Relaxed surfaces of ZnCd4Te5 (I-4m2)

Miller indices refer to the conventional cell with roughly a = 4.5 Å, c = 32.3 Å. A slab's termination, or an adsorbate's site, needn't be the most stable one. Unless it was free, the lattice is the bulk crystal's, which may come from another functional.

A (1 1 10) slab (20 Cd, 25 Te and 5 Zn atoms), relaxed in r2SCAN+rVV10:
50
Lattice="6.4151 0 0 0 22.7726 0 0 0 23.7728" pbc="T T F"
Te 4.777 6.768 7.021
Te 4.763 11.427 6.959
Te 4.731 16.079 7.043
Te 4.935 2.07 7.183
Te 4.647 20.659 7.424
Cd 6.044 9.111 7.777
Cd 6.019 13.747 7.791
Cd 6.087 4.488 7.879
Cd 6.017 18.331 7.984
Zn 6.065 22.71 8.1
Cd 3.374 11.452 9.395
Cd 3.389 2.172 9.52
Cd 3.421 6.836 9.476
Te 1.756 9.133 9.548
Cd 3.364 16.085 9.494
Te 1.803 4.516 9.64
Te 1.736 13.763 9.555
Zn 3.31 20.497 9.679
Te 1.726 22.652 9.65
Te 1.7 18.364 9.78
Te 4.882 11.477 11.816
Cd 0.088 13.787 11.836
Cd 0.147 4.54 11.916
Te 4.941 6.868 11.886
Cd 0.147 9.197 11.857
Te 4.881 16.115 11.908
Zn 0.08 18.255 11.886
Te 4.881 20.395 11.864
Cd 0.088 22.723 11.936
Te 4.882 2.26 11.957
Te 1.7 18.146 13.993
Te 1.803 9.221 14.133
Te 1.726 13.858 14.123
Zn 3.31 16.012 14.094
Te 1.756 4.604 14.225
Te 1.736 22.746 14.218
Cd 3.421 6.901 14.297
Cd 3.389 11.565 14.252
Cd 3.364 20.425 14.279
Cd 3.374 2.285 14.378
Zn 6.065 13.799 15.673
Cd 6.017 18.179 15.789
Cd 6.087 9.249 15.894
Cd 6.044 4.625 15.996
Cd 6.019 22.762 15.982
Te 4.647 15.851 16.349
Te 4.935 11.667 16.59
Te 4.731 20.43 16.73
Te 4.763 2.31 16.814
Te 4.777 6.969 16.752

A (100) slab (20 Cd, 25 Te and 5 Zn atoms), relaxed in r2SCAN+rVV10:
50
Lattice="4.5361 0 0 0 32.3347 0 0 0 23.4523" pbc="T T F"
Te 0 4.807 6.917
Te 0 11.537 6.928
Te 0 24.283 6.914
Te 0 17.522 6.984
Te 0 30.988 7.158
Cd 2.268 10.188 7.736
Cd 2.268 22.938 7.723
Cd 2.268 3.479 7.756
Zn 2.268 16.462 7.782
Cd 2.268 29.591 7.851
Cd 0 6.289 9.292
Cd 0 19.066 9.329
Cd 0 25.674 9.346
Te 2.268 7.987 9.413
Cd 0 12.897 9.375
Te 2.268 20.762 9.427
Te 2.268 1.35 9.518
Te 2.268 27.369 9.484
Zn 0 32.234 9.463
Te 2.268 14.587 9.566
Cd 2.268 3.099 11.726
Te 0 4.789 11.726
Cd 2.268 9.591 11.726
Te 0 11.289 11.726
Zn 2.268 16.091 11.726
Te 0 17.533 11.726
Cd 2.268 22.394 11.726
Te 0 24.097 11.726
Cd 2.268 29.081 11.726
Te 0 30.795 11.726
Te 2.268 1.35 13.934
Te 2.268 14.587 13.887
Te 2.268 7.987 14.04
Te 2.268 20.762 14.025
Te 2.268 27.369 13.969
Zn 0 32.234 13.989
Cd 0 12.897 14.077
Cd 0 19.066 14.124
Cd 0 25.674 14.106
Cd 0 6.289 14.16
Cd 2.268 29.591 15.602
Cd 2.268 3.479 15.696
Cd 2.268 10.188 15.716
Zn 2.268 16.462 15.67
Cd 2.268 22.938 15.73
Te 0 30.988 16.295
Te 0 4.807 16.535
Te 0 11.537 16.524
Te 0 17.522 16.468
Te 0 24.283 16.538

A (101) slab (12 Cd, 15 Te and 3 Zn atoms), relaxed in r2SCAN+rVV10 with the first 10 atoms held:
30
Lattice="4.5361 0 0 -2.2681 16.3257 0 0 0 27.1614" pbc="T T F"
Cd 0 5.725 11.682
Te 2.268 7.375 11.914
Cd 0 12.323 12.608
Te 2.268 13.979 12.84
Cd 2.268 2.112 13.466
Te 0 3.76 13.697
Cd 2.268 8.71 14.391
Te 0 10.36 14.623
Zn 2.268 15.065 15.283
Te 2.268 0.141 15.479
Te 2.272 8.327 7.138
Cd 0.004 6.943 7.766
Te 2.272 14.749 8.237
Cd 0.004 13.271 8.75
Te 0.001 4.463 9.04
Cd 2.27 2.986 9.614
Cd 2.27 9.267 9.818
Te 0.002 10.908 10.147
Zn 2.271 15.564 10.728
Te 2.271 0.682 11.01
Te 2.264 6.655 16.305
Cd -0.004 4.914 16.377
Cd -0.001 11.58 17.234
Te 2.267 13.254 17.172
Cd 2.269 1.579 18.035
Cd 2.266 8.554 18.323
Te 0.001 3.167 18.459
Zn 2.27 14.978 19.151
Te -0.003 9.761 19.343
Te 0.001 15.872 20.051
